Relaxed structures from a DFT study of interstitial Ni at the P core of the 30° Shockley partial in GaP (F-43m)

They can include metastable forms and reference structures, such as a clean host or a free molecule. Learned potentials proposed many of the starting structures, and made any amorphous part.

The defect in the perfect supercell (Ga288NiP288, charge -1, net moment 1 μB), relaxed in r2SCAN:
577
Lattice="20.0321 -18.8864 0 20.0321 18.8864 0 0 0 15.4207" pbc="T T T"
P 20.033 -16.524 0
Ga 22.258 -15.738 -0.001
P 15.585 -13.364 0.001
Ga 17.812 -12.584 -0.001
P 11.129 -10.222 0
P 17.811 -10.225 -0.001
Ga 13.356 -9.439 -0.001
P 13.356 -7.079 -0.001
P 26.698 -7.078 0.005
Ga 8.901 -6.293 -0.001
P 8.902 -3.934 -0.001
P 22.263 -3.934 -0.001
P 28.943 -3.923 0.002
P 35.607 -3.942 0.005
Ga 4.445 -3.149 -0.001
Ga 24.491 -3.149 0
P 4.448 -0.789 -0.001
P 24.488 -0.786 0
P 37.838 -0.785 0
P 31.139 -0.664 0.041
Ga -0.003 0 0.001
Ga 26.715 0.005 0.003
Ga 33.394 0.03 0.007
P 26.71 2.368 0.001
P 33.392 2.388 0.003
Ga 22.26 3.148 -0.002
Ga 28.932 3.165 0.002
Ga 35.619 3.164 0.001
P 28.933 5.524 0
Ga 11.13 6.266 -0.001
Ga 24.483 6.298 -0.001
Ga 31.161 6.304 0
P 11.127 8.614 0.003
P 24.482 8.659 -0.002
Ga 26.706 9.449 -0.001
P 20.027 11.803 -0.001
P 26.707 11.809 -0.001
Ga 22.25 12.589 -0.001
P 22.253 14.951 -0.001
Ga 17.797 15.734 0.001
Ga 31.133 -3.001 0.053
Ga 18.92 -15.737 1.927
P 18.922 -13.375 1.927
P 25.599 -13.379 1.925
Ga 14.47 -12.582 1.929
Ga 21.148 -12.59 1.926
P 14.47 -10.223 1.927
P 21.149 -10.23 1.925
P 27.826 -10.232 1.921
Ga 10.015 -9.438 1.927
Ga 16.697 -9.441 1.927
Ga 23.377 -9.443 1.923
P 10.016 -7.078 1.927
P 16.696 -7.081 1.926
P 23.367 -7.082 1.93
P 30.059 -7.088 1.913
Ga 12.242 -6.294 1.926
Ga 18.923 -6.297 1.926
Ga 25.593 -6.297 1.928
Ga 32.298 -6.316 1.909
P 5.561 -3.932 1.926
P 12.243 -3.935 1.926
P 18.924 -3.937 1.925
P 25.597 -3.934 1.931
P 32.27 -3.923 1.925
Ga 14.47 -3.15 1.926
Ga 7.787 -3.147 1.926
Ga 21.15 -3.15 1.926
Ga 27.823 -3.142 1.923
Ga 34.492 -3.142 1.931
P 1.112 -0.787 1.928
P 7.789 -0.788 1.926
P 14.471 -0.792 1.925
P 21.149 -0.788 1.925
P 27.822 -0.775 1.935
P 34.499 -0.778 1.929
Ga 3.336 0 1.927
Ga 10.016 -0.002 1.926
Ga 16.698 -0.006 1.925
Ga 23.375 0 1.927
Ga 36.724 0.003 1.927
P 3.339 2.361 1.927
P 10.017 2.355 1.925
P 16.698 2.352 1.925
P 23.373 2.361 1.926
P 30.038 2.41 1.947
P 36.727 2.366 1.928
Ga 5.565 3.148 1.925
Ga 12.246 3.137 1.926
Ga 18.922 3.145 1.925
Ga 25.598 3.152 1.929
Ga 32.275 3.164 1.933
P 12.248 5.492 1.927
P 18.921 5.505 1.924
P 25.596 5.513 1.927
P 32.275 5.523 1.93
Ga 7.794 6.295 1.922
Ga 14.473 6.287 1.925
Ga 21.144 6.295 1.925
Ga 27.82 6.306 1.929
P 14.466 8.642 1.913
P 21.144 8.656 1.925
P 27.821 8.665 1.927
Ga 10.022 9.441 1.922
Ga 16.686 9.443 1.92
Ga 23.367 9.445 1.926
P 16.693 11.805 1.927
P 23.369 11.806 1.926
Ga 18.914 12.587 1.93
Ga 25.592 12.594 1.926
P 18.916 14.951 1.928
Ga 21.139 15.738 1.927
Ga 30.029 0.062 1.966
Ga 26.717 -9.442 3.85
Ga 28.95 -6.302 3.841
P 28.941 -3.935 3.85
Ga 11.136 6.294 3.849
P 11.136 8.653 3.849
P 17.805 8.654 3.848
Ga 13.362 9.447 3.842
P 20.032 -16.525 3.855
Ga 22.258 -15.738 3.854
P 15.581 -13.374 3.855
P 22.26 -13.377 3.854
Ga 17.808 -12.59 3.854
Ga 24.487 -12.59 3.852
P 11.129 -10.222 3.856
P 17.809 -10.229 3.854
P 24.488 -10.23 3.852
Ga 13.356 -9.439 3.855
Ga 20.036 -9.444 3.853
P 13.355 -7.08 3.854
P 20.032 -7.084 3.855
P 26.715 -7.081 3.851
Ga 8.902 -6.292 3.854
Ga 15.582 -6.296 3.853
Ga 22.258 -6.297 3.856
P 8.902 -3.933 3.854
P 15.584 -3.937 3.853
P 22.26 -3.936 3.855
P 35.61 -3.935 3.856
Ga 17.811 -3.153 3.853
Ga 4.447 -3.146 3.854
Ga 11.129 -3.148 3.854
Ga 24.488 -3.149 3.857
Ga 31.17 -3.143 3.859
P 4.451 -0.786 3.854
P 11.13 -0.789 3.853
P 17.811 -0.794 3.851
P 24.484 -0.786 3.857
P 31.157 -0.775 3.862
P 37.836 -0.786 3.856
Ga 6.676 0.001 3.854
Ga 13.358 -0.006 3.853
Ga 20.036 -0.003 3.853
Ga 26.709 0.005 3.861
Ga 33.384 0.004 3.858
P 6.679 2.361 3.853
P 13.36 2.351 3.853
P 20.036 2.357 3.852
P 26.708 2.369 3.859
P 33.386 2.367 3.857
Ga 8.906 3.148 3.852
Ga 15.586 3.14 3.852
Ga 22.26 3.148 3.853
Ga 28.927 3.175 3.871
Ga 35.612 3.15 3.856
P 8.907 5.508 3.851
P 15.586 5.497 3.851
P 22.259 5.509 3.852
P 28.93 5.532 3.863
Ga 17.808 6.294 3.851
Ga 24.483 6.299 3.854
Ga 31.16 6.305 3.858
P 24.483 8.66 3.853
Ga 20.029 9.443 3.852
Ga 26.706 9.451 3.854
P 13.357 11.807 3.871
P 20.034 11.804 3.856
P 26.708 11.81 3.854
Ga 15.58 12.586 3.857
Ga 22.256 12.591 3.855
P 22.255 14.953 3.855
Ga 17.801 15.736 3.855
Ga 20.029 18.886 3.855
Ga 18.918 -15.739 5.782
P 18.92 -13.377 5.782
P 25.6 -13.378 5.78
Ga 14.468 -12.589 5.783
Ga 21.147 -12.591 5.781
P 14.469 -10.228 5.782
P 21.148 -10.23 5.781
P 27.828 -10.23 5.779
Ga 10.014 -9.436 5.783
Ga 16.695 -9.444 5.782
Ga 23.376 -9.443 5.78
P 10.015 -7.077 5.782
P 16.694 -7.083 5.782
P 23.375 -7.083 5.781
P 30.054 -7.083 5.778
Ga 12.242 -6.294 5.782
Ga 18.92 -6.298 5.782
Ga 25.606 -6.298 5.781
Ga 32.286 -6.303 5.799
P 5.563 -3.931 5.782
P 12.243 -3.935 5.781
P 18.922 -3.939 5.781
P 25.602 -3.936 5.782
P 32.273 -3.936 5.789
Ga 14.47 -3.152 5.78
Ga 21.148 -3.15 5.782
Ga 27.833 -3.153 5.781
Ga 34.498 -3.152 5.788
Ga 7.788 -3.146 5.781
P 1.111 -0.787 5.783
P 7.79 -0.786 5.781
P 14.472 -0.795 5.779
P 21.147 -0.789 5.781
P 27.824 -0.787 5.785
P 34.497 -0.787 5.785
Ga 3.336 0.001 5.782
Ga 10.017 0 5.78
Ga 16.699 -0.009 5.778
Ga 23.372 0 5.783
Ga 30.049 0.004 5.791
Ga 36.722 -0.002 5.784
P 16.701 2.348 5.775
P 3.339 2.361 5.782
P 10.018 2.359 5.779
P 23.371 2.362 5.782
P 30.045 2.37 5.787
P 36.724 2.362 5.783
Ga 5.566 3.149 5.781
Ga 12.246 3.144 5.779
Ga 18.923 3.145 5.779
Ga 25.594 3.153 5.785
Ga 32.272 3.152 5.785
P 12.247 5.503 5.777
P 18.923 5.505 5.777
P 25.595 5.515 5.783
P 32.273 5.514 5.784
Ga 7.796 6.297 5.779
Ga 14.473 6.292 5.776
Ga 21.146 6.295 5.78
Ga 27.816 6.314 5.786
P 14.47 8.651 5.77
P 21.146 8.656 5.779
P 27.819 8.671 5.784
Ga 10.026 9.442 5.779
Ga 16.694 9.442 5.778
Ga 23.369 9.446 5.78
P 16.695 11.803 5.785
P 23.372 11.806 5.782
Ga 18.917 12.588 5.784
Ga 25.594 12.595 5.782
P 18.916 14.951 5.784
Ga 21.14 15.738 5.783
P 20.031 -16.526 7.71
Ga 22.257 -15.739 7.709
P 15.581 -13.376 7.71
P 22.26 -13.378 7.709
Ga 17.807 -12.591 7.709
Ga 24.487 -12.591 7.708
P 11.128 -10.224 7.709
P 17.809 -10.23 7.709
P 24.488 -10.231 7.708
Ga 13.355 -9.44 7.709
Ga 20.036 -9.444 7.709
Ga 26.717 -9.444 7.709
P 13.355 -7.08 7.709
P 20.034 -7.084 7.708
P 26.715 -7.083 7.711
Ga 8.901 -6.292 7.71
Ga 15.582 -6.297 7.709
Ga 22.262 -6.297 7.708
Ga 28.949 -6.304 7.713
P 8.902 -3.933 7.709
P 15.583 -3.938 7.708
P 22.262 -3.936 7.709
P 28.939 -3.939 7.713
P 35.608 -3.938 7.717
Ga 17.81 -3.153 7.708
Ga 31.169 -3.156 7.723
Ga 4.447 -3.146 7.71
Ga 11.129 -3.148 7.708
Ga 24.49 -3.15 7.71
P 4.45 -0.786 7.709
P 11.13 -0.79 7.707
P 17.811 -0.794 7.707
P 24.485 -0.787 7.71
P 31.159 -0.786 7.717
P 37.835 -0.788 7.712
Ga 6.676 0.001 7.709
Ga 13.358 -0.007 7.705
Ga 20.035 -0.002 7.709
Ga 26.712 0 7.711
Ga 33.384 -0.001 7.715
P 13.36 2.349 7.702
P 6.679 2.361 7.708
P 20.035 2.358 7.707
P 26.709 2.364 7.71
P 33.385 2.363 7.712
Ga 8.906 3.148 7.707
Ga 15.588 3.134 7.7
Ga 22.259 3.148 7.709
Ga 35.611 3.148 7.711
Ga 28.93 3.165 7.707
P 8.907 5.507 7.707
P 15.59 5.489 7.694
P 22.258 5.509 7.708
P 28.931 5.524 7.708
Ga 11.136 6.293 7.705
Ga 17.809 6.293 7.704
Ga 24.482 6.3 7.71
Ga 31.16 6.303 7.71
P 11.136 8.652 7.706
P 17.811 8.652 7.704
P 24.482 8.661 7.709
Ga 13.365 9.443 7.703
Ga 20.032 9.443 7.706
Ga 26.705 9.452 7.711
P 13.354 11.803 7.727
P 20.033 11.803 7.71
P 26.707 11.811 7.71
Ga 15.578 12.581 7.717
Ga 22.255 12.591 7.709
P 22.256 14.952 7.71
Ga 17.799 15.734 7.713
Ga 20.027 18.885 7.711
Ga 18.918 -15.739 9.638
P 18.92 -13.377 9.637
P 25.599 -13.38 9.635
Ga 14.469 -12.585 9.637
Ga 21.147 -12.591 9.636
P 14.469 -10.225 9.636
P 21.149 -10.23 9.636
P 27.827 -10.234 9.636
Ga 10.014 -9.438 9.637
Ga 16.696 -9.442 9.636
Ga 23.377 -9.444 9.637
P 10.015 -7.078 9.637
P 16.695 -7.082 9.636
P 23.372 -7.083 9.635
P 30.059 -7.092 9.635
Ga 12.242 -6.294 9.636
Ga 18.922 -6.297 9.636
Ga 25.601 -6.299 9.64
P 32.274 -3.958 9.645
P 5.561 -3.932 9.638
P 12.242 -3.935 9.636
P 18.923 -3.937 9.636
P 25.6 -3.936 9.638
Ga 14.47 -3.151 9.636
Ga 27.83 -3.152 9.643
Ga 7.787 -3.147 9.637
Ga 21.15 -3.15 9.636
P 1.111 -0.788 9.637
P 7.789 -0.788 9.636
P 14.471 -0.793 9.634
P 21.148 -0.788 9.636
P 27.824 -0.784 9.637
P 34.497 -0.789 9.642
Ga 3.335 0 9.637
Ga 10.016 -0.003 9.635
Ga 16.698 -0.008 9.633
Ga 23.375 0 9.638
Ga 30.04 0.033 9.628
Ga 36.721 -0.002 9.642
P 16.699 2.349 9.63
P 3.339 2.36 9.636
P 10.017 2.355 9.634
P 23.372 2.361 9.637
P 30.042 2.389 9.631
P 36.725 2.362 9.639
Ga 5.565 3.147 9.636
Ga 12.247 3.135 9.629
Ga 18.921 3.145 9.634
Ga 25.597 3.151 9.637
Ga 32.274 3.157 9.637
P 12.251 5.487 9.624
P 18.921 5.504 9.633
P 25.596 5.513 9.637
P 32.274 5.518 9.637
Ga 7.795 6.293 9.636
Ga 14.479 6.273 9.619
Ga 21.144 6.296 9.635
Ga 27.819 6.306 9.637
P 14.483 8.62 9.609
P 21.144 8.656 9.635
P 27.82 8.666 9.637
Ga 10.025 9.436 9.64
Ga 16.691 9.443 9.628
Ga 23.367 9.445 9.637
P 16.688 11.803 9.645
P 23.369 11.806 9.637
Ga 18.907 12.584 9.636
Ga 25.592 12.595 9.638
P 18.916 14.949 9.639
Ga 21.138 15.736 9.638
Ga 32.303 -6.344 9.706
Ga 34.492 -3.155 9.651
Ga 31.136 -3.095 11.517
P 31.146 -0.738 11.549
Ga 11.135 6.271 11.55
P 11.154 8.616 11.541
Ga 13.379 9.452 11.522
P 20.033 -16.525 11.565
Ga 22.258 -15.739 11.563
P 15.582 -13.37 11.564
P 22.26 -13.378 11.563
Ga 17.809 -12.587 11.564
Ga 24.487 -12.591 11.563
P 11.129 -10.223 11.564
P 17.81 -10.227 11.564
P 24.491 -10.23 11.564
Ga 13.356 -9.439 11.564
Ga 20.037 -9.442 11.564
Ga 26.721 -9.442 11.567
P 13.356 -7.08 11.564
P 20.034 -7.082 11.563
P 26.712 -7.081 11.564
Ga 8.901 -6.293 11.565
Ga 15.583 -6.296 11.564
Ga 22.262 -6.296 11.563
Ga 28.955 -6.318 11.568
P 35.608 -3.958 11.569
P 8.902 -3.934 11.564
P 15.583 -3.936 11.563
P 22.262 -3.935 11.564
P 28.936 -3.941 11.571
Ga 17.811 -3.151 11.563
Ga 4.445 -3.148 11.565
Ga 11.128 -3.149 11.563
Ga 24.491 -3.149 11.566
P 4.448 -0.788 11.565
P 11.129 -0.791 11.563
P 17.81 -0.792 11.563
P 24.488 -0.786 11.565
P 37.836 -0.789 11.568
Ga 6.674 -0.003 11.564
Ga 13.357 -0.006 11.562
Ga 20.036 -0.002 11.564
Ga 26.714 0.004 11.565
Ga 33.387 0.011 11.566
P 13.358 2.35 11.56
P 6.675 2.355 11.563
P 20.034 2.358 11.563
P 26.71 2.367 11.564
P 33.388 2.374 11.565
Ga 8.902 3.141 11.562
Ga 15.586 3.134 11.557
Ga 22.259 3.148 11.564
Ga 28.932 3.166 11.563
Ga 35.614 3.156 11.565
P 8.903 5.496 11.562
P 15.587 5.486 11.551
P 22.258 5.509 11.564
P 28.933 5.524 11.564
Ga 17.806 6.292 11.559
Ga 24.482 6.298 11.565
Ga 31.161 6.304 11.565
P 17.804 8.651 11.559
P 24.482 8.659 11.564
Ga 20.026 9.441 11.562
Ga 26.706 9.449 11.565
P 13.313 11.774 11.642
P 20.029 11.802 11.563
P 26.707 11.809 11.565
Ga 15.512 12.542 11.574
Ga 22.251 12.589 11.565
P 22.253 14.951 11.566
Ga 17.792 15.729 11.566
Ga 20.027 18.884 11.565
Ga 18.928 -15.726 13.492
P 18.926 -13.367 13.492
P 25.594 -13.386 13.49
Ga 14.47 -12.584 13.492
Ga 21.152 -12.586 13.491
P 14.47 -10.224 13.492
P 21.151 -10.226 13.491
P 27.833 -10.243 13.489
Ga 10.015 -9.438 13.492
Ga 16.697 -9.441 13.492
Ga 23.379 -9.441 13.491
P 10.015 -7.078 13.492
P 16.696 -7.081 13.491
P 23.373 -7.081 13.49
P 30.054 -7.138 13.469
Ga 12.242 -6.294 13.492
Ga 18.923 -6.296 13.491
Ga 25.601 -6.298 13.493
P 5.561 -3.934 13.492
P 12.243 -3.935 13.491
P 18.923 -3.936 13.491
P 25.602 -3.934 13.493
P 32.276 -3.594 13.492
Ga 14.47 -3.15 13.491
Ga 7.787 -3.148 13.492
Ga 21.15 -3.149 13.492
Ga 27.829 -3.141 13.5
Ga 34.556 -3.095 13.492
P 1.109 -0.789 13.493
P 7.788 -0.79 13.491
P 14.47 -0.792 13.49
P 21.149 -0.788 13.491
P 27.824 -0.777 13.493
P 34.523 -0.739 13.498
Ga 3.333 -0.003 13.492
Ga 10.015 -0.004 13.491
Ga 16.697 -0.005 13.49
Ga 23.376 0 13.493
Ga 30.042 0.031 13.492
Ga 36.74 0.031 13.495
P 3.336 2.357 13.492
P 10.016 2.353 13.49
P 16.697 2.352 13.489
P 23.373 2.362 13.492
P 30.044 2.389 13.491
P 36.737 2.386 13.493
Ga 5.561 3.143 13.491
Ga 12.244 3.138 13.488
Ga 18.921 3.146 13.49
Ga 25.598 3.152 13.493
Ga 32.275 3.16 13.493
P 12.245 5.491 13.486
P 18.919 5.505 13.489
P 25.596 5.513 13.492
P 32.275 5.521 13.493
Ga 7.789 6.288 13.489
Ga 14.477 6.271 13.48
Ga 21.143 6.296 13.491
Ga 27.82 6.306 13.493
P 14.475 8.616 13.459
P 21.143 8.656 13.491
P 27.82 8.665 13.492
Ga 10.052 9.397 13.475
Ga 16.685 9.435 13.489
Ga 23.366 9.444 13.492
Ni 12.254 11.304 13.48
P 16.689 11.793 13.485
P 23.368 11.805 13.492
Ga 18.905 12.582 13.489
Ga 25.591 12.593 13.492
P 18.912 14.947 13.493
Ga 21.135 15.735 13.493
Ga 31.766 -5.634 14.377
P 22.26 -13.377 15.419
Ga 24.487 -12.59 15.418
P 24.491 -10.231 15.417
Ga 20.038 -9.441 15.419
Ga 26.72 -9.438 15.412
P 20.035 -7.081 15.419
Ga 15.583 -6.295 15.419
Ga 22.263 -6.296 15.419
Ga 28.948 -6.314 15.391
P 15.583 -3.936 15.419
Ga 17.811 -3.151 15.419
Ga 11.129 -3.149 15.419
P 11.129 -0.79 15.419
P 17.811 -0.791 15.418
Ga 6.673 -0.004 15.419
Ga 13.357 -0.005 15.418
Ga 20.036 -0.002 15.419
P 6.674 2.354 15.418
P 13.358 2.351 15.417
P 20.035 2.358 15.418
Ga 8.901 3.138 15.417
Ga 15.584 3.139 15.418
P 8.899 5.493 15.416
P 15.584 5.494 15.417
P 22.258 5.509 15.418
Ga 17.805 6.292 15.418
P 17.805 8.651 15.417
Ga 13.352 9.398 15.379
Ga 20.026 9.442 15.418
P 13.375 11.749 15.408
Ga 15.569 12.568 15.41
